Relaxed structures from a DFT study of these cases:
- dichlorobis(cyclopentadienyl)hafnium adsorbed on TiN(111), with a full layer of O in the places of the next N, and H on one O in three
- the reaction O-H* + HfCp2Cl2 → O-Hf(C5H5)2Cl* + HCl (HfCp2Cl2 = dichlorobis(cyclopentadienyl)hafnium) on TiN(111), with a full layer of O in the places of the next N, and H on one O in three
- the reaction O-H* + HfCp2Cl2 → O-Hf(C5H5)Cl2* + CpH (HfCp2Cl2 = dichlorobis(cyclopentadienyl)hafnium) on TiN(111), with a full layer of O in the places of the next N, and H on one O in three

They can include metastable forms and reference structures, such as a clean host or a free molecule. Learned potentials proposed many of the starting structures, and made any amorphous part.

A slab (C10Cl2H14HfN36O24Ti48), relaxed in r2SCAN+rVV10 with the first 48 atoms held:
135
Lattice="10.3475 0 0 -5.1737 8.9612 0 0 0 32.5" pbc="T T F"
O 1.725 0 6
O 6.898 0 6
O -0.862 1.494 6
O 4.312 1.494 6
O 1.725 2.987 6
O 6.898 2.987 6
O -0.862 4.481 6
O 4.312 4.481 6
O -3.449 5.974 6
O 1.725 5.974 6
O -0.862 7.468 6
O 4.312 7.468 6
Ti 3.449 0 6.95
Ti 8.623 0 6.95
Ti 0.862 1.494 6.95
Ti 6.036 1.494 6.95
Ti -1.725 2.987 6.95
Ti 3.449 2.987 6.95
Ti 0.862 4.481 6.95
Ti 6.036 4.481 6.95
Ti -1.725 5.974 6.95
Ti 3.449 5.974 6.95
Ti -4.312 7.468 6.95
Ti 0.862 7.468 6.95
N 0 0 8.17
N 5.174 0 8.17
N 2.587 1.494 8.17
N 7.761 1.494 8.17
N 0 2.987 8.17
N 5.174 2.987 8.17
N -2.587 4.481 8.17
N 2.587 4.481 8.17
N 0 5.974 8.17
N 5.174 5.974 8.17
N -2.587 7.468 8.17
N 2.587 7.468 8.17
Ti 1.725 0 9.389
Ti 6.898 0 9.389
Ti -0.862 1.494 9.389
Ti 4.312 1.494 9.389
Ti 1.725 2.987 9.389
Ti 6.898 2.987 9.389
Ti -0.862 4.481 9.389
Ti 4.312 4.481 9.389
Ti -3.449 5.974 9.389
Ti 1.725 5.974 9.389
Ti -0.862 7.468 9.389
Ti 4.312 7.468 9.389
N 0.86 1.497 10.612
N 6.035 1.498 10.613
N -1.72 2.988 10.613
N 3.453 2.986 10.612
N 0.86 4.476 10.614
N 6.033 4.478 10.612
N -1.727 5.976 10.612
N 3.447 5.977 10.614
N -4.308 7.466 10.613
N 0.867 7.467 10.612
N -1.727 8.957 10.611
N 3.447 8.957 10.611
Ti 5.175 0 11.829
Ti 2.584 1.493 11.832
Ti 7.761 1.493 11.834
Ti 2.589 4.478 11.835
Ti 7.758 4.477 11.836
Ti -0.001 5.972 11.83
Ti 5.172 5.975 11.839
Ti -2.587 7.466 11.849
Ti 5.174 8.958 11.834
Ti 0 2.986 11.854
Ti 5.172 2.989 11.852
Ti 2.589 7.469 11.851
N -0.859 1.501 13.066
N 4.317 1.505 13.064
N 1.712 2.989 13.067
N 6.886 2.986 13.07
N -0.856 4.466 13.068
N 4.318 4.47 13.071
N -3.444 5.983 13.069
N 1.728 5.979 13.067
N -0.875 7.465 13.061
N 4.3 7.465 13.069
N -3.445 8.949 13.064
N 1.73 8.95 13.064
Ti 3.49 0.067 14.237
Ti 8.664 0.061 14.243
Ti 0.895 1.428 14.244
Ti 6.076 1.42 14.247
Ti 3.366 2.988 14.249
Ti -1.686 5.9 14.247
Ti 0.778 7.466 14.243
Ti 8.548 2.986 14.257
Ti 0.897 4.544 14.264
Ti 6.076 4.551 14.252
Ti 3.487 5.905 14.252
Ti 5.958 7.469 14.251
O 2.586 1.489 15.265
O 7.759 1.49 15.27
O 2.587 4.478 15.269
O 7.759 4.481 15.269
O -0.003 5.976 15.264
O 5.173 5.979 15.285
O -0.003 8.959 15.264
O 5.173 8.959 15.28
O -0.001 2.978 15.372
O 5.172 2.983 15.381
O -2.57 7.466 15.376
O 2.568 7.464 15.369
H -0.011 2.916 16.348
H 5.171 2.97 16.344
H -2.468 7.473 16.336
H 2.524 7.465 16.335
H 2.038 0.523 17.144
H 4.457 7.376 17.24
H 8.207 0.69 17.335
H -3.77 6.972 17.953
C 2.105 0.123 18.147
C 3.949 7.771 18.108
C 8.364 0.005 18.157
Cl -0.125 2.533 18.493
C -3.406 7.779 18.573
C 2.516 0.857 19.291
H 2.798 1.898 19.297
C 3.942 7.198 19.41
C 7.907 0.176 19.484
Hf 0.068 0.347 19.544
H 4.424 6.276 19.698
H 7.345 1.019 19.857
C -3.239 7.719 19.981
C 3.184 8.038 20.251
C 2.423 0.015 20.412
H -3.419 6.859 20.608
H 3.018 7.896 21.306
H 2.625 0.292 21.434
Cl -0.154 1.115 21.798

A slab (C10Cl2H14HfN36O24Ti48), relaxed in r2SCAN+rVV10 with the first 48 atoms held:
135
Lattice="10.3475 0 0 -5.1737 8.9612 0 0 0 32.5" pbc="T T F"
O 1.725 0 6
O 6.898 0 6
O -0.862 1.494 6
O 4.312 1.494 6
O 1.725 2.987 6
O 6.898 2.987 6
O -0.862 4.481 6
O 4.312 4.481 6
O -3.449 5.974 6
O 1.725 5.974 6
O -0.862 7.468 6
O 4.312 7.468 6
Ti 3.449 0 6.95
Ti 8.623 0 6.95
Ti 0.862 1.494 6.95
Ti 6.036 1.494 6.95
Ti -1.725 2.987 6.95
Ti 3.449 2.987 6.95
Ti 0.862 4.481 6.95
Ti 6.036 4.481 6.95
Ti -1.725 5.974 6.95
Ti 3.449 5.974 6.95
Ti -4.312 7.468 6.95
Ti 0.862 7.468 6.95
N 0 0 8.17
N 5.174 0 8.17
N 2.587 1.494 8.17
N 7.761 1.494 8.17
N 0 2.987 8.17
N 5.174 2.987 8.17
N -2.587 4.481 8.17
N 2.587 4.481 8.17
N 0 5.974 8.17
N 5.174 5.974 8.17
N -2.587 7.468 8.17
N 2.587 7.468 8.17
Ti 1.725 0 9.389
Ti 6.898 0 9.389
Ti -0.862 1.494 9.389
Ti 4.312 1.494 9.389
Ti 1.725 2.987 9.389
Ti 6.898 2.987 9.389
Ti -0.862 4.481 9.389
Ti 4.312 4.481 9.389
Ti -3.449 5.974 9.389
Ti 1.725 5.974 9.389
Ti -0.862 7.468 9.389
Ti 4.312 7.468 9.389
N 0.859 1.497 10.612
N 6.034 1.497 10.613
N -1.721 2.987 10.614
N 3.454 2.988 10.612
N 0.86 4.477 10.613
N 6.035 4.476 10.613
N -1.727 5.976 10.612
N 3.447 5.978 10.613
N -4.308 7.467 10.612
N 0.866 7.467 10.613
N -1.727 8.956 10.611
N 3.446 8.957 10.612
Ti 2.587 1.494 11.828
Ti 7.758 1.494 11.835
Ti -2.585 4.479 11.838
Ti 2.588 4.48 11.833
Ti -0.004 5.972 11.835
Ti 5.172 5.971 11.835
Ti -2.587 7.466 11.85
Ti -0.001 8.96 11.833
Ti 5.172 8.959 11.831
Ti 0.001 2.988 11.851
Ti 5.176 2.987 11.852
Ti 2.586 7.467 11.853
N -0.86 1.499 13.068
N 4.318 1.505 13.065
N 1.713 2.986 13.063
N 6.886 2.987 13.071
N -0.859 4.469 13.07
N 4.318 4.47 13.07
N -3.443 5.983 13.068
N 1.73 5.981 13.066
N -0.875 7.466 13.066
N 4.296 7.467 13.068
N -3.444 8.948 13.06
N 1.732 8.95 13.068
Ti 3.486 0.069 14.238
Ti 0.904 1.42 14.241
Ti 6.079 1.421 14.249
Ti 3.366 2.985 14.247
Ti 0.896 4.548 14.244
Ti 0.788 7.464 14.246
Ti 5.953 7.465 14.245
Ti 8.661 0.061 14.265
Ti 8.544 2.984 14.252
Ti 6.078 4.549 14.252
Ti -1.683 5.907 14.253
Ti 3.488 5.909 14.258
O 2.586 1.491 15.264
O 7.758 1.492 15.27
O -2.582 4.482 15.287
O 2.585 4.478 15.27
O -0.001 5.972 15.282
O 5.176 5.972 15.269
O -5.171 8.96 15.262
O -0.003 8.958 15.267
O 0.009 2.967 15.367
O 5.172 2.985 15.381
O -2.598 7.483 15.373
O 2.58 7.462 15.373
H 0.043 2.921 16.332
H 5.167 2.982 16.344
H 2.519 7.431 16.348
H -2.648 7.575 16.333
H -0.601 8.06 17.179
H -1.022 4.448 17.276
H 1.663 4.513 17.32
H -2.385 6.108 17.785
C -0.396 4.251 18.135
C 1.019 4.278 18.157
C -1.028 7.846 18.15
C -1.95 6.822 18.47
Cl 2.149 7.214 18.492
H 5.177 0.374 19.444
C -0.847 3.945 19.449
C -0.707 8.528 19.353
C 1.438 4.007 19.481
Hf 0.203 6.194 19.536
H -1.876 3.837 19.756
H 2.458 4.008 19.834
C -2.176 6.857 19.872
C 0.288 3.785 20.27
H -2.833 6.206 20.427
C -1.425 7.93 20.405
H 0.279 3.58 21.329
H -1.366 8.198 21.446
Cl 0.954 6.454 21.791

A slab (C10Cl2H14HfN36O24Ti48), relaxed in r2SCAN+rVV10 with the first 48 atoms held:
135
Lattice="10.3475 0 0 -5.1737 8.9612 0 0 0 32.5" pbc="T T F"
O 1.725 0 6
O 6.898 0 6
O -0.862 1.494 6
O 4.312 1.494 6
O 1.725 2.987 6
O 6.898 2.987 6
O -0.862 4.481 6
O 4.312 4.481 6
O -3.449 5.974 6
O 1.725 5.974 6
O -0.862 7.468 6
O 4.312 7.468 6
Ti 3.449 0 6.95
Ti 8.623 0 6.95
Ti 0.862 1.494 6.95
Ti 6.036 1.494 6.95
Ti -1.725 2.987 6.95
Ti 3.449 2.987 6.95
Ti 0.862 4.481 6.95
Ti 6.036 4.481 6.95
Ti -1.725 5.974 6.95
Ti 3.449 5.974 6.95
Ti -4.312 7.468 6.95
Ti 0.862 7.468 6.95
N 0 0 8.17
N 5.174 0 8.17
N 2.587 1.494 8.17
N 7.761 1.494 8.17
N 0 2.987 8.17
N 5.174 2.987 8.17
N -2.587 4.481 8.17
N 2.587 4.481 8.17
N 0 5.974 8.17
N 5.174 5.974 8.17
N -2.587 7.468 8.17
N 2.587 7.468 8.17
Ti 1.725 0 9.389
Ti 6.898 0 9.389
Ti -0.862 1.494 9.389
Ti 4.312 1.494 9.389
Ti 1.725 2.987 9.389
Ti 6.898 2.987 9.389
Ti -0.862 4.481 9.389
Ti 4.312 4.481 9.389
Ti -3.449 5.974 9.389
Ti 1.725 5.974 9.389
Ti -0.862 7.468 9.389
Ti 4.312 7.468 9.389
N 0.86 1.497 10.612
N 6.033 1.496 10.613
N -1.721 2.986 10.612
N 3.453 2.987 10.612
N 0.86 4.477 10.612
N 6.034 4.476 10.612
N -1.726 5.978 10.613
N 3.447 5.977 10.612
N -4.306 7.466 10.612
N 0.866 7.468 10.613
N -1.727 8.957 10.612
N 3.446 8.957 10.612
Ti 2.584 1.493 11.833
Ti 7.758 1.492 11.831
Ti -0.001 2.988 11.849
Ti -2.586 4.48 11.833
Ti 2.585 4.479 11.833
Ti 0 5.973 11.837
Ti 5.173 5.972 11.832
Ti -0.001 8.959 11.836
Ti 5.174 8.958 11.83
Ti 5.174 2.988 11.851
Ti -2.585 7.469 11.851
Ti 2.587 7.467 11.85
N -0.857 1.502 13.063
N 4.318 1.501 13.067
N 1.712 2.986 13.066
N 6.884 2.985 13.066
N -0.857 4.468 13.067
N 4.318 4.471 13.063
N -3.443 5.982 13.067
N 1.727 5.983 13.067
N -0.875 7.466 13.07
N 4.299 7.468 13.064
N -3.442 8.948 13.065
N 1.728 8.951 13.069
Ti 8.661 0.069 14.249
Ti 0.902 1.421 14.243
Ti 3.379 2.987 14.243
Ti 8.54 2.987 14.245
Ti 0.901 4.546 14.249
Ti 3.484 5.906 14.238
Ti 5.954 7.467 14.245
Ti 3.49 0.069 14.25
Ti 6.073 1.428 14.263
Ti 6.073 4.543 14.254
Ti -1.683 5.902 14.251
Ti 0.783 7.468 14.253
O 2.587 1.493 15.264
O 7.763 1.492 15.264
O 2.586 4.478 15.276
O 7.76 4.478 15.265
O 0.004 5.968 15.28
O 5.173 5.972 15.266
O -0.004 8.959 15.271
O 5.172 8.958 15.265
O -0.013 2.975 15.38
O 5.171 2.99 15.374
O -2.59 7.466 15.382
O 2.59 7.474 15.376
H -0.068 2.901 16.34
H -2.603 7.464 16.344
H 2.609 7.489 16.343
H 5.18 3.046 16.35
H 1.95 2.992 16.999
H 4.258 6.002 17.256
H 1.588 5.732 17.386
C 1.829 2.765 18.046
C 3.643 6.164 18.131
C 2.239 6.01 18.204
H 3.412 1.237 18.353
Cl 5.275 3.478 18.489
H 0.173 4.102 18.715
C 2.615 1.833 18.771
C 0.919 3.36 18.956
C 4.115 6.493 19.426
Hf 3.189 4.161 19.548
C 1.846 6.249 19.552
H 5.148 6.631 19.705
H 0.838 6.218 19.937
C 2.228 1.887 20.12
C 1.183 2.84 20.242
C 3.005 6.565 20.293
H 2.676 1.342 20.936
H 0.683 3.117 21.158
H 3.041 6.769 21.351
Cl 3.919 3.98 21.816

A slab (C10Cl2H14HfN36O24Ti48), relaxed in r2SCAN+rVV10 with the first 48 atoms held:
135
Lattice="10.3475 0 0 -5.1737 8.9612 0 0 0 32.5" pbc="T T F"
O 1.725 0 6
O 6.898 0 6
O -0.862 1.494 6
O 4.312 1.494 6
O 1.725 2.987 6
O 6.898 2.987 6
O -0.862 4.481 6
O 4.312 4.481 6
O -3.449 5.974 6
O 1.725 5.974 6
O -0.862 7.468 6
O 4.312 7.468 6
Ti 3.449 0 6.95
Ti 8.623 0 6.95
Ti 0.862 1.494 6.95
Ti 6.036 1.494 6.95
Ti -1.725 2.987 6.95
Ti 3.449 2.987 6.95
Ti 0.862 4.481 6.95
Ti 6.036 4.481 6.95
Ti -1.725 5.974 6.95
Ti 3.449 5.974 6.95
Ti -4.312 7.468 6.95
Ti 0.862 7.468 6.95
N 0 0 8.17
N 5.174 0 8.17
N 2.587 1.494 8.17
N 7.761 1.494 8.17
N 0 2.987 8.17
N 5.174 2.987 8.17
N -2.587 4.481 8.17
N 2.587 4.481 8.17
N 0 5.974 8.17
N 5.174 5.974 8.17
N -2.587 7.468 8.17
N 2.587 7.468 8.17
Ti 1.725 0 9.389
Ti 6.898 0 9.389
Ti -0.862 1.494 9.389
Ti 4.312 1.494 9.389
Ti 1.725 2.987 9.389
Ti 6.898 2.987 9.389
Ti -0.862 4.481 9.389
Ti 4.312 4.481 9.389
Ti -3.449 5.974 9.389
Ti 1.725 5.974 9.389
Ti -0.862 7.468 9.389
Ti 4.312 7.468 9.389
N 0.86 1.496 10.612
N 6.033 1.497 10.613
N -1.719 2.987 10.613
N 3.453 2.986 10.613
N 0.861 4.476 10.614
N 6.033 4.477 10.611
N -1.726 5.977 10.611
N 3.447 5.977 10.613
N -4.308 7.467 10.613
N 0.866 7.468 10.612
N -1.727 8.958 10.612
N 3.447 8.957 10.611
Ti 5.173 -0.001 11.832
Ti 2.585 1.494 11.837
Ti 7.76 1.493 11.832
Ti 2.589 4.478 11.838
Ti 7.759 4.478 11.832
Ti 0 5.972 11.832
Ti 5.171 5.973 11.835
Ti 2.587 7.468 11.85
Ti 5.172 8.959 11.834
Ti 0.002 2.986 11.852
Ti 5.174 2.989 11.851
Ti -2.587 7.467 11.85
N -0.856 1.502 13.066
N 4.315 1.501 13.07
N 1.713 2.987 13.071
N 6.885 2.983 13.064
N -0.856 4.468 13.066
N 4.315 4.469 13.069
N -3.444 5.981 13.064
N 1.73 5.983 13.066
N -0.877 7.468 13.065
N 4.299 7.466 13.068
N -3.442 8.95 13.067
N 1.731 8.951 13.065
Ti 8.663 0.068 14.247
Ti 0.903 1.422 14.248
Ti 6.074 1.421 14.25
Ti 8.542 2.983 14.246
Ti 6.071 4.545 14.238
Ti 3.488 5.905 14.249
Ti 0.778 7.464 14.243
Ti 5.966 7.465 14.248
Ti 3.485 0.063 14.263
Ti 3.369 2.986 14.256
Ti 0.902 4.549 14.252
Ti -1.687 5.908 14.25
O 2.583 1.489 15.273
O 7.76 1.492 15.266
O 2.589 4.482 15.279
O 7.761 4.479 15.264
O -0.001 5.973 15.264
O 5.174 5.971 15.277
O 0.001 8.957 15.264
O 5.173 8.957 15.264
O -0.003 2.985 15.382
O 5.176 2.981 15.381
O -2.587 7.46 15.373
O 2.573 7.476 15.383
H -0.013 2.986 16.345
H 5.195 2.968 16.348
H -2.532 7.388 16.348
H 2.501 7.545 16.341
H 4.485 7.324 17.041
H 6.863 4.454 17.226
H 4.214 4.824 17.495
H 1.082 0.14 17.898
C 6.289 4.336 18.135
C 4.546 7.696 18.052
C 4.9 4.547 18.284
Cl -2.229 6.92 18.436
C -4.848 8.635 18.51
H 2.916 6.623 19.14
C 3.747 7.312 19.162
C 6.822 4.013 19.41
Hf 6.01 6.385 19.532
H 7.863 3.838 19.632
C 4.576 4.357 19.657
C -5.02 8.794 19.899
H 3.594 4.436 20.097
C 5.762 4.008 20.339
C 4.239 7.979 20.303
H 0.765 0.433 20.554
H 3.871 7.874 21.312
H 5.85 3.827 21.398
Cl -3.566 6.598 21.784

A slab (C10Cl2H14HfN36O24Ti48), relaxed in r2SCAN+rVV10 with the first 48 atoms held:
135
Lattice="10.3475 0 0 -5.1737 8.9612 0 0 0 32.5" pbc="T T F"
O 1.725 0 6
O 6.898 0 6
O -0.862 1.494 6
O 4.312 1.494 6
O 1.725 2.987 6
O 6.898 2.987 6
O -0.862 4.481 6
O 4.312 4.481 6
O -3.449 5.974 6
O 1.725 5.974 6
O -0.862 7.468 6
O 4.312 7.468 6
Ti 3.449 0 6.95
Ti 8.623 0 6.95
Ti 0.862 1.494 6.95
Ti 6.036 1.494 6.95
Ti -1.725 2.987 6.95
Ti 3.449 2.987 6.95
Ti 0.862 4.481 6.95
Ti 6.036 4.481 6.95
Ti -1.725 5.974 6.95
Ti 3.449 5.974 6.95
Ti -4.312 7.468 6.95
Ti 0.862 7.468 6.95
N 0 0 8.17
N 5.174 0 8.17
N 2.587 1.494 8.17
N 7.761 1.494 8.17
N 0 2.987 8.17
N 5.174 2.987 8.17
N -2.587 4.481 8.17
N 2.587 4.481 8.17
N 0 5.974 8.17
N 5.174 5.974 8.17
N -2.587 7.468 8.17
N 2.587 7.468 8.17
Ti 1.725 0 9.389
Ti 6.898 0 9.389
Ti -0.862 1.494 9.389
Ti 4.312 1.494 9.389
Ti 1.725 2.987 9.389
Ti 6.898 2.987 9.389
Ti -0.862 4.481 9.389
Ti 4.312 4.481 9.389
Ti -3.449 5.974 9.389
Ti 1.725 5.974 9.389
Ti -0.862 7.468 9.389
Ti 4.312 7.468 9.389
N 0.861 1.497 10.612
N 6.033 1.496 10.613
N -1.721 2.986 10.611
N 3.453 2.987 10.613
N 0.859 4.476 10.612
N 6.033 4.476 10.611
N -1.727 5.978 10.611
N 3.446 5.978 10.612
N -4.307 7.468 10.613
N 0.866 7.468 10.614
N -1.726 8.958 10.612
N 3.446 8.956 10.612
Ti 5.174 -0.001 11.838
Ti 10.346 -0.001 11.833
Ti 2.587 1.492 11.835
Ti 7.759 1.491 11.832
Ti -2.586 4.478 11.828
Ti 2.584 4.481 11.833
Ti -0.002 5.972 11.834
Ti 5.172 5.973 11.831
Ti -0.001 2.986 11.85
Ti 5.174 2.988 11.851
Ti -2.586 7.469 11.85
Ti 2.586 7.468 11.852
N -0.857 1.501 13.066
N 4.316 1.501 13.072
N 1.713 2.986 13.068
N 6.885 2.986 13.064
N -0.854 4.469 13.062
N 4.316 4.468 13.066
N -3.447 5.983 13.061
N 1.728 5.983 13.069
N -0.875 7.47 13.067
N 4.298 7.467 13.067
N -3.442 8.949 13.068
N 1.73 8.95 13.07
Ti 0.903 1.421 14.248
Ti 8.546 2.989 14.233
Ti 0.903 4.547 14.25
Ti 6.075 4.548 14.248
Ti -1.691 5.908 14.235
Ti 3.491 5.901 14.248
Ti 0.778 7.464 14.25
Ti 3.487 0.066 14.262
Ti 8.661 0.072 14.25
Ti 6.073 1.423 14.255
Ti 3.371 2.985 14.255
Ti 5.957 7.468 14.25
O 2.584 1.492 15.269
O 7.761 1.498 15.277
O 2.585 4.481 15.269
O 7.759 4.478 15.268
O -0.009 5.968 15.276
O 5.174 5.971 15.264
O 0.001 8.958 15.272
O 5.171 8.96 15.268
O 0.001 2.982 15.378
O 5.178 2.99 15.368
O -2.59 7.459 15.367
O 2.588 7.465 15.381
H 0.005 2.968 16.342
H 5.201 3.067 16.337
H -2.636 7.395 16.335
H 2.604 7.453 16.343
H -1.064 5.096 17.198
H 7.939 2.78 17.267
C 8.469 3.232 18.094
C -1.173 4.451 18.057
Cl 5.365 3.779 18.446
Cl -3.102 6.946 18.47
C 8.539 2.723 19.418
C -0.66 4.701 19.358
Hf 7.217 4.812 19.59
H -0.082 5.565 19.651
H 8.088 1.806 19.765
C -1.028 3.618 20.187
H 4.607 6.232 20.661
C 5.462 5.775 21.132
H -0.774 3.503 21.23
H 4.843 3.647 21.316
H -3.446 7.459 21.291
C 5.59 4.408 21.473
C -3.673 6.42 21.46
C 6.889 4.2 21.978
C -2.781 5.452 21.966
H 7.292 3.259 22.318
H -1.77 5.633 22.297

A slab (C10Cl2H14HfN36O24Ti48), relaxed in r2SCAN+rVV10 with the first 48 atoms held:
135
Lattice="10.3475 0 0 -5.1737 8.9612 0 0 0 32.5" pbc="T T F"
O 1.725 0 6
O 6.898 0 6
O -0.862 1.494 6
O 4.312 1.494 6
O 1.725 2.987 6
O 6.898 2.987 6
O -0.862 4.481 6
O 4.312 4.481 6
O -3.449 5.974 6
O 1.725 5.974 6
O -0.862 7.468 6
O 4.312 7.468 6
Ti 3.449 0 6.95
Ti 8.623 0 6.95
Ti 0.862 1.494 6.95
Ti 6.036 1.494 6.95
Ti -1.725 2.987 6.95
Ti 3.449 2.987 6.95
Ti 0.862 4.481 6.95
Ti 6.036 4.481 6.95
Ti -1.725 5.974 6.95
Ti 3.449 5.974 6.95
Ti -4.312 7.468 6.95
Ti 0.862 7.468 6.95
N 0 0 8.17
N 5.174 0 8.17
N 2.587 1.494 8.17
N 7.761 1.494 8.17
N 0 2.987 8.17
N 5.174 2.987 8.17
N -2.587 4.481 8.17
N 2.587 4.481 8.17
N 0 5.974 8.17
N 5.174 5.974 8.17
N -2.587 7.468 8.17
N 2.587 7.468 8.17
Ti 1.725 0 9.389
Ti 6.898 0 9.389
Ti -0.862 1.494 9.389
Ti 4.312 1.494 9.389
Ti 1.725 2.987 9.389
Ti 6.898 2.987 9.389
Ti -0.862 4.481 9.389
Ti 4.312 4.481 9.389
Ti -3.449 5.974 9.389
Ti 1.725 5.974 9.389
Ti -0.862 7.468 9.389
Ti 4.312 7.468 9.389
N 0.86 1.496 10.612
N 6.034 1.497 10.612
N -1.721 2.987 10.612
N 3.453 2.986 10.613
N 0.86 4.476 10.612
N 6.033 4.476 10.612
N -1.727 5.978 10.612
N 3.446 5.978 10.612
N -4.308 7.467 10.613
N 0.867 7.468 10.612
N -1.726 8.957 10.612
N 3.447 8.957 10.612
Ti 5.175 0 11.833
Ti 2.586 1.492 11.834
Ti 7.76 1.492 11.834
Ti 2.587 4.478 11.833
Ti 7.759 4.479 11.83
Ti 0 5.975 11.83
Ti 5.17 5.973 11.834
Ti -5.174 8.96 11.835
Ti 0.001 2.986 11.851
Ti 5.173 2.987 11.851
Ti -2.587 7.468 11.851
Ti 2.587 7.468 11.851
N -0.859 1.502 13.067
N 4.317 1.502 13.068
N 1.712 2.986 13.066
N 6.884 2.986 13.067
N -0.856 4.469 13.064
N 4.317 4.469 13.068
N -3.444 5.982 13.064
N 1.731 5.983 13.068
N -0.874 7.466 13.065
N 4.298 7.466 13.068
N 1.73 8.949 13.068
N -3.444 8.95 13.066
Ti 3.486 0.062 14.245
Ti 8.662 0.067 14.25
Ti 0.899 1.426 14.245
Ti 3.368 2.985 14.247
Ti -1.684 5.903 14.249
Ti 0.778 7.467 14.249
Ti 5.96 7.465 14.245
Ti 6.076 1.421 14.251
Ti 8.542 2.986 14.25
Ti 0.901 4.548 14.251
Ti 6.076 4.551 14.25
Ti 3.49 5.902 14.252
O 2.587 1.49 15.277
O 7.762 1.491 15.271
O 2.585 4.475 15.27
O 7.759 4.479 15.263
O -0.001 5.972 15.263
O 5.172 5.974 15.27
O -0.004 8.96 15.27
O 5.172 8.96 15.279
O -0.008 2.997 15.364
O 5.175 2.987 15.384
O -2.581 7.456 15.365
O 2.583 7.464 15.384
H -0.014 3.014 16.334
H 5.199 3.003 16.346
H -2.576 7.447 16.335
H 2.558 7.447 16.346
H 3.138 0.429 17.448
H 1.88 2.417 17.361
H -4.431 8.154 17.39
H -0.482 1.117 17.47
C -0.091 1.783 18.225
C 1.16 2.477 18.165
C -3.701 8.083 18.183
C -2.431 8.74 18.215
C 1.276 3.25 19.34
C -0.721 2.141 19.436
C -3.823 7.332 19.371
C -1.79 8.376 19.419
H 2.121 3.861 19.613
H 5.666 6.75 19.666
H 8.684 1.761 19.793
H -0.83 8.731 19.756
Hf 1.357 0.813 19.997
C 0.13 3.025 20.135
C -2.656 7.529 20.144
H -0.048 3.429 21.119
H -2.475 7.131 21.13
Cl 2.991 1.732 21.479
Cl 5.006 8.924 21.626

A slab (C10Cl2H14HfN36O24Ti48, net moment 0.9 μB), relaxed in r2SCAN+rVV10 with the first 48 atoms held:
135
Lattice="10.3475 0 0 -5.1737 8.9612 0 0 0 32.5" pbc="T T F"
O 1.725 0 6
O 6.898 0 6
O -0.862 1.494 6
O 4.312 1.494 6
O 1.725 2.987 6
O 6.898 2.987 6
O -0.862 4.481 6
O 4.312 4.481 6
O -3.449 5.974 6
O 1.725 5.974 6
O -0.862 7.468 6
O 4.312 7.468 6
Ti 3.449 0 6.95
Ti 8.623 0 6.95
Ti 0.862 1.494 6.95
Ti 6.036 1.494 6.95
Ti -1.725 2.987 6.95
Ti 3.449 2.987 6.95
Ti 0.862 4.481 6.95
Ti 6.036 4.481 6.95
Ti -1.725 5.974 6.95
Ti 3.449 5.974 6.95
Ti -4.312 7.468 6.95
Ti 0.862 7.468 6.95
N 0 0 8.17
N 5.174 0 8.17
N 2.587 1.494 8.17
N 7.761 1.494 8.17
N 0 2.987 8.17
N 5.174 2.987 8.17
N -2.587 4.481 8.17
N 2.587 4.481 8.17
N 0 5.974 8.17
N 5.174 5.974 8.17
N -2.587 7.468 8.17
N 2.587 7.468 8.17
Ti 1.725 0 9.389
Ti 6.898 0 9.389
Ti -0.862 1.494 9.389
Ti 4.312 1.494 9.389
Ti 1.725 2.987 9.389
Ti 6.898 2.987 9.389
Ti -0.862 4.481 9.389
Ti 4.312 4.481 9.389
Ti -3.449 5.974 9.389
Ti 1.725 5.974 9.389
Ti -0.862 7.468 9.389
Ti 4.312 7.468 9.389
N 0.86 1.499 10.612
N 6.037 1.491 10.613
N -1.72 2.988 10.612
N 3.455 2.985 10.612
N 0.862 4.482 10.61
N 6.035 4.474 10.611
N -1.729 5.978 10.612
N 3.448 5.976 10.61
N 0.864 7.468 10.611
N 6.035 7.468 10.612
N -1.728 8.958 10.612
N 3.448 8.96 10.611
Ti 0.005 0.007 11.827
Ti 5.165 -0.001 11.83
Ti 2.585 1.493 11.842
Ti 7.764 1.5 11.831
Ti 0.006 2.999 11.84
Ti 5.181 2.976 11.842
Ti -2.586 4.48 11.841
Ti 2.59 4.473 11.822
Ti -0.01 5.974 11.826
Ti 5.177 5.966 11.824
Ti -2.599 7.47 11.84
Ti 2.588 7.467 11.843
N 4.319 1.506 13.065
N 9.482 1.488 13.072
N 1.709 2.983 13.061
N 6.882 2.987 13.068
N -0.858 4.464 13.063
N 4.309 4.485 13.065
N -3.44 5.985 13.063
N 1.727 5.98 13.054
N -0.858 7.467 13.071
N 4.302 7.469 13.056
N -3.439 8.948 13.065
N 1.727 8.956 13.064
Ti 3.49 0.068 14.246
Ti 0.894 1.422 14.245
Ti 3.378 2.992 14.239
Ti 0.899 4.537 14.229
Ti 6.072 4.542 14.249
Ti -1.678 5.906 14.244
Ti 5.961 7.466 14.236
Ti 8.623 0.003 14.322
Ti 6.069 1.433 14.26
Ti 8.545 2.983 14.251
Ti 3.45 5.962 14.302
Ti 0.854 7.47 14.312
O 2.588 7.461 15.25
O 2.586 1.496 15.261
O 7.767 1.488 15.261
O -2.586 4.482 15.256
O 2.59 4.484 15.261
O 0.005 5.977 15.266
O 5.168 5.969 15.253
O -0.003 8.951 15.263
O 5.169 8.958 15.264
O -0.002 2.985 15.374
O 5.166 2.993 15.366
O -2.589 7.465 15.378
H 0.018 3.002 16.342
H 5.115 3.091 16.34
H -2.59 7.459 16.341
H 0.849 5.028 17.222
H 2.273 2.739 17.267
H 4.343 6.403 17.311
H 1.758 7.151 17.745
H 4.245 8.089 17.725
C 1.742 3.176 18.1
C 1.001 4.385 18.077
C 4.009 7.071 18.109
Cl 4.896 3.795 18.366
C 2.546 6.996 18.466
C 1.712 2.672 19.423
C 0.499 4.609 19.389
C 4.654 6.85 19.448
Hf 2.983 4.811 19.482
H 5.712 6.697 19.6
H -0.112 5.444 19.697
H 2.223 1.79 19.778
C 2.419 7.149 19.864
C 0.931 3.549 20.21
C 3.722 7.053 20.447
H 1.507 7.334 20.412
H 0.746 3.45 21.267
H 3.922 7.055 21.507
Cl 3.592 4.231 21.729
